Relaxed crystal structures

Li3CrF6 (R-3), relaxed in r2SCAN+U:
{"group": "R-3", "cell": {"a": 8.421, "c": 9.959}, "sites": [["Cr", "3a", 0, 0, 0], ["Cr", "3b", 0, 0, 0.5], ["Li", "18f", 0.0402, 0.2675, 0.2113], ["F", "18f", 0.0218, 0.1999, 0.3959], ["F", "18f", 0.1859, 0.1684, 0.1184]]}
